Relaxed structures from a DFT study of the aqueous cleavage of the Si-C bond of Si(CH2SiH3)2F-CH2SiH3 (a cluster model of SiC or SiCO) by OH⁻; 3 further explicit waters

They can include metastable forms and fragments. Learned potentials proposed many of the starting structures.

The reactants' complex (3 C, 1 F, 22 H, 4 O and 4 Si atoms, charge -1, singlet), relaxed in B3LYP-D4 in a continuum of water:
34
pbc="F F F"
F -0.828 -0.483 -1.367
Si -0.611 0.418 0.003
C 0.997 1.317 -0.225
Si 1.072 2.638 -1.551
C -2.064 1.57 0.107
Si -2.103 2.728 1.581
C -0.557 -0.792 1.409
Si -2.12 -1.749 1.791
O 2.448 -2.419 -1.044
O 3.161 -1.396 1.246
O 0.025 -3.422 -1.064
O 1.685 -0.901 -3.044
H 1.254 1.791 0.74
H 1.78 0.567 -0.427
H 2.47 3.094 -1.766
H 0.545 2.138 -2.847
H 0.258 3.816 -1.155
H -2.098 2.187 -0.808
H -2.994 0.974 0.124
H -3.303 3.603 1.531
H -2.139 1.96 2.852
H -0.896 3.595 1.601
H 0.258 -1.51 1.209
H -0.27 -0.234 2.319
H -3.172 -0.84 2.315
H -2.658 -2.415 0.576
H -1.864 -2.796 2.815
H 3.095 -3.075 -1.34
H 2.883 -1.794 0.35
H 2.494 -0.72 1.432
H -0.517 -2.641 -1.252
H 0.974 -3.061 -1.046
H 0.784 -0.661 -2.783
H 2.01 -1.486 -2.281

The products' complex (3 C, 1 F, 22 H, 4 O and 4 Si atoms, charge -1, singlet), relaxed in B3LYP-D4 in a continuum of water:
34
pbc="F F F"
F -2.076 -2.633 -1.133
Si -1.152 -1.487 -0.369
C -1.41 -1.844 1.449
Si -0.656 -0.659 2.683
C -1.948 0.135 -0.859
Si -3.727 0.441 -0.382
C 1.797 1.656 0.49
Si 0.926 3.052 -0.39
O 0.357 -1.622 -0.851
O 1.423 -0.22 -2.768
O 2.522 -2.149 0.488
O 3.898 -0.794 -1.562
H -2.496 -1.886 1.648
H -1.01 -2.852 1.664
H -1.13 -0.952 4.063
H 0.827 -0.757 2.689
H -1.016 0.751 2.376
H -1.858 0.241 -1.956
H -1.345 0.947 -0.417
H -3.894 0.428 1.096
H -4.202 1.763 -0.873
H -4.63 -0.598 -0.947
H 1.847 1.846 1.573
H 2.823 1.538 0.107
H -0.436 3.276 0.164
H 1.681 4.328 -0.269
H 0.777 2.75 -1.841
H 1.263 0.709 0.327
H 0.953 -0.736 -2.033
H 1.148 0.701 -2.649
H 1.643 -1.958 0.022
H 2.485 -1.633 1.307
H 3.094 -0.515 -2.057
H 3.522 -1.269 -0.787

An intermediate (3 C, 1 F, 22 H, 4 O and 4 Si atoms, charge -1, singlet), relaxed in B3LYP-D4 in a continuum of water:
34
pbc="F F F"
F -1.564 -0.218 -1.302
Si -0.311 0.213 0.014
C -1.743 0.322 1.256
Si -2.452 2.032 1.453
C 0.129 1.743 -1.021
Si 1.359 1.436 -2.384
C 0.52 -1.457 -0.32
Si -0.383 -2.938 0.356
O 0.957 0.603 1.294
O 1.154 -0.99 3.461
O 3.606 0.342 0.897
O -1.354 -1.646 -3.514
H -1.4 -0.006 2.251
H -2.57 -0.339 0.95
H -1.405 3.01 1.863
H -3.052 2.531 0.187
H -3.521 2.082 2.491
H -0.78 2.142 -1.502
H 0.545 2.54 -0.382
H 2.651 0.912 -1.863
H 1.677 2.684 -3.135
H 0.856 0.45 -3.378
H 1.543 -1.477 0.086
H 0.594 -1.613 -1.41
H 0.334 -4.207 0.043
H -1.757 -3.067 -0.197
H -0.513 -2.879 1.839
H 0.849 1.489 1.669
H 0.537 -1.722 3.314
H 1.056 -0.42 2.65
H 2.62 0.435 1
H 3.759 0.473 -0.05
H -1.409 -1.112 -2.683
H -0.531 -1.349 -3.93
